Relaxed structures: Fm-3m HfO2(110) on F-43m NbRuSb(110)

3 cells of HfO2(110) on 2 of NbRuSb(110), with [1-1-2] along [001]; the film is strained by −0.3% and −0.3% in the plane and +0.5% along its normal. The learned potential PET-MAD placed the film on the substrate, for up to three pairs of terminations. DFT then relaxed up to 6 Å on each side of the interface, with the rest of the substrate held and the rest of the film rigid, and the same atoms of each slab alone.

The interface (33 Hf, 22 Nb, 66 O, 22 Ru and 22 Sb atoms), relaxed in r2SCAN+rVV10:
165
Lattice="0 6.1499 0 -8.6973 0 0 0 0 56" pbc="T T F"
Sb -4.35 3.187 6.873
Sb -0.001 3.187 6.873
Nb -4.349 0.055 7.16
Nb 0 0.055 7.16
Ru -6.52 1.536 7.183
Ru -2.171 1.536 7.183
Nb -6.522 3.064 9.129
Nb -2.174 3.064 9.129
Ru -4.349 4.665 9.188
Ru 0 4.665 9.188
Sb -6.522 6.14 9.254
Sb -2.174 6.14 9.254
Sb -4.349 3.084 11.347
Sb 0 3.084 11.347
Nb -4.348 0.014 11.391
Nb 0 0.014 11.391
Ru -6.524 1.543 11.391
Ru -2.175 1.543 11.391
Sb -6.523 0 13.538
Sb -2.174 0 13.538
Nb -6.523 3.075 13.538
Nb -2.174 3.075 13.538
Ru -4.349 4.612 13.538
Ru 0 4.612 13.538
Nb -4.349 0 15.712
Nb 0 0 15.712
Ru -6.523 1.538 15.712
Ru -2.174 1.538 15.712
Sb -4.349 3.075 15.712
Sb 0 3.075 15.712
Sb -6.523 0 17.887
Sb -2.174 0 17.887
Nb -6.523 3.075 17.887
Nb -2.174 3.075 17.887
Ru -4.349 4.612 17.887
Ru 0 4.612 17.887
Nb -4.349 0 20.061
Nb 0 0 20.061
Ru -6.523 1.538 20.061
Ru -2.174 1.538 20.061
Sb -4.349 3.075 20.061
Sb 0 3.075 20.061
Sb -6.523 0 22.235
Sb -2.174 0 22.235
Nb -6.523 3.075 22.235
Nb -2.174 3.075 22.235
Ru -4.349 4.612 22.235
Ru 0 4.612 22.235
Ru -6.515 1.534 24.428
Ru -2.174 1.529 24.422
Sb -0.001 3.047 24.372
Sb -4.341 3.068 24.399
Nb -8.692 6.138 24.409
Nb -4.345 6.148 24.427
Ru -8.686 4.6 26.493
Ru -4.346 4.63 26.549
Nb -6.529 3.047 26.567
Nb -2.153 3.032 26.59
Sb -6.534 6.136 26.611
Sb -2.144 6.133 26.595
Sb -4.41 3.009 28.625
Sb -8.646 3.157 28.662
Nb -4.3 0.023 28.757
Ru -2.15 1.476 28.777
Nb -0.015 6.089 28.845
Ru -6.61 1.37 28.862
O -4.214 5.716 30.662
O -8.624 5.897 30.86
O -2.743 1.715 31.121
O -7.102 1.735 31.169
Hf -6.367 5.882 31.233
Hf -0.535 1.905 31.273
Hf -3.489 3.787 31.297
O -1.424 3.796 31.391
O -5.674 3.948 31.48
O -5.435 0.758 32.815
O -1.143 0.836 32.94
Hf -3.352 0.866 32.908
Hf -6.325 2.688 32.884
Hf -0.61 4.878 32.924
O -8.402 2.936 33.004
O -4.082 2.854 33.028
O -2.873 5.043 32.951
O -7.282 5.25 32.97
O -2.764 1.645 34.747
O -7.126 1.66 34.74
O -5.779 3.766 34.696
O -1.416 3.774 34.681
Hf -0.565 1.771 34.797
Hf -3.529 3.909 34.792
O -8.692 5.825 34.849
Hf -6.423 5.846 34.8
O -4.319 5.816 34.863
O -5.667 0.783 36.567
Hf -3.491 0.786 36.567
O -1.314 0.788 36.567
O -8.566 2.833 36.567
Hf -6.39 2.836 36.567
O -4.213 2.838 36.567
O -7.112 4.888 36.567
O -2.767 4.883 36.567
Hf -0.592 4.886 36.567
O -7.112 1.813 38.356
O -2.767 1.808 38.356
Hf -0.592 1.811 38.356
O -5.667 3.858 38.356
Hf -3.491 3.861 38.356
O -1.314 3.863 38.356
O -8.566 5.908 38.356
Hf -6.39 5.911 38.356
O -4.213 5.913 38.356
O -5.667 0.783 40.145
Hf -3.491 0.786 40.146
O -1.314 0.788 40.145
O -8.566 2.833 40.145
Hf -6.39 2.836 40.146
O -4.213 2.838 40.145
O -7.112 4.888 40.145
O -2.767 4.883 40.145
Hf -0.592 4.886 40.146
O -7.112 1.813 41.935
O -2.767 1.808 41.935
Hf -0.592 1.811 41.935
O -5.667 3.858 41.935
Hf -3.491 3.861 41.935
O -1.314 3.863 41.935
O -8.566 5.908 41.935
Hf -6.39 5.911 41.935
O -4.213 5.913 41.935
O -5.667 0.783 43.724
Hf -3.491 0.786 43.725
O -1.314 0.788 43.724
O -8.566 2.833 43.724
Hf -6.39 2.836 43.725
O -4.213 2.838 43.724
O -7.112 4.888 43.724
O -2.767 4.883 43.724
Hf -0.592 4.886 43.725
Hf -0.593 1.815 45.444
Hf -3.492 3.865 45.444
Hf -6.391 5.915 45.444
O -7.1 1.829 45.517
O -2.754 1.826 45.514
O -5.654 3.876 45.514
O -1.302 3.879 45.517
O -8.553 5.926 45.514
O -4.201 5.929 45.517
O -5.67 0.776 47.3
O -1.329 0.765 47.303
O -8.569 2.826 47.3
O -4.228 2.815 47.303
O -7.127 4.865 47.303
O -2.771 4.876 47.3
Hf -3.494 0.778 47.473
Hf -6.393 2.828 47.473
Hf -0.595 4.878 47.473
Hf -0.598 1.803 48.876
Hf -3.498 3.853 48.876
Hf -6.397 5.902 48.876
O -7.141 1.772 49.128
O -2.741 1.842 49.137
O -1.343 3.822 49.128
O -5.64 3.892 49.137
O -8.539 5.942 49.137
O -4.242 5.872 49.128

The strained slab of Fm-3m HfO2(110) alone (33 Hf and 66 O atoms), relaxed in r2SCAN+rVV10:
99
Lattice="0 6.1499 0 -8.6973 0 0 0 0 32" pbc="T T F"
O -7.315 1.429 7.013
O -2.908 1.512 6.952
O -1.517 3.479 7.013
O -5.807 3.563 6.952
O -4.416 5.529 7.013
O -0.009 5.612 6.952
Hf -0.803 1.414 7.277
Hf -3.701 3.464 7.277
Hf -6.601 5.514 7.277
Hf -3.672 0.431 8.586
Hf -6.571 2.481 8.585
Hf -0.773 4.531 8.586
O -1.555 0.351 8.824
O -4.454 2.401 8.824
O -7.353 4.451 8.824
O -5.888 0.373 8.851
O -0.089 2.423 8.851
O -2.989 4.473 8.852
O -6.942 1.957 10.641
O -1.144 4.007 10.641
O -4.043 6.057 10.641
Hf -0.551 1.772 10.805
O -2.59 1.962 10.773
Hf -3.45 3.822 10.805
O -5.489 4.012 10.773
Hf -6.349 5.872 10.805
O -8.389 6.062 10.773
O -5.642 0.721 12.499
Hf -3.467 0.724 12.5
O -1.289 0.726 12.5
O -8.541 2.771 12.499
Hf -6.366 2.774 12.5
O -4.189 2.776 12.5
O -7.088 4.826 12.5
O -2.743 4.821 12.499
Hf -0.567 4.824 12.5
O -2.743 1.746 14.289
Hf -0.567 1.749 14.29
O -7.088 1.751 14.289
O -5.642 3.796 14.289
Hf -3.467 3.799 14.29
O -1.289 3.801 14.289
O -8.541 5.846 14.289
Hf -6.366 5.849 14.29
O -4.189 5.851 14.289
O -5.642 0.721 16.078
Hf -3.467 0.724 16.079
O -1.289 0.726 16.078
O -8.541 2.771 16.078
Hf -6.366 2.774 16.079
O -4.189 2.776 16.078
O -7.088 4.826 16.078
O -2.743 4.821 16.078
Hf -0.567 4.824 16.079
O -2.743 1.746 17.868
Hf -0.567 1.749 17.868
O -7.088 1.751 17.868
O -5.642 3.796 17.868
Hf -3.467 3.799 17.868
O -1.289 3.801 17.868
O -8.541 5.846 17.868
Hf -6.366 5.849 17.868
O -4.189 5.851 17.868
O -5.642 0.721 19.657
Hf -3.467 0.724 19.658
O -1.289 0.726 19.657
O -8.541 2.771 19.657
Hf -6.366 2.774 19.658
O -4.189 2.776 19.657
O -7.088 4.826 19.657
O -2.743 4.821 19.657
Hf -0.567 4.824 19.658
O -2.73 1.764 21.447
Hf -0.568 1.754 21.377
O -5.629 3.814 21.447
Hf -3.467 3.804 21.377
O -8.528 5.864 21.447
Hf -6.367 5.853 21.377
O -7.075 1.767 21.45
O -1.277 3.817 21.45
O -4.176 5.867 21.45
O -5.646 0.714 23.233
O -1.305 0.703 23.236
O -8.545 2.764 23.233
O -4.204 2.753 23.236
O -7.103 4.803 23.236
O -2.747 4.814 23.233
Hf -3.47 0.716 23.406
Hf -6.369 2.766 23.406
Hf -0.571 4.816 23.406
Hf -0.574 1.741 24.809
Hf -3.473 3.791 24.809
Hf -6.372 5.84 24.809
O -7.116 1.71 25.061
O -2.717 1.78 25.07
O -5.616 3.83 25.07
O -1.318 3.76 25.061
O -4.217 5.81 25.061
O -8.515 5.88 25.07
